Relaxed crystal structures

Cs4SrBi2 (P42/mcm), relaxed in r2SCAN+rVV10:
{"group": "P4_2/mcm", "cell": {"a": 8.998, "c": 8.469}, "sites": [["Sr", "2b", 0, 0, 0.25], ["Bi", "4i", 0.2167, 0.2167, 0], ["Cs", "4e", 0, 0.5, 0.25], ["Cs", "4j", 0.327, 0.327, 0.5]]}
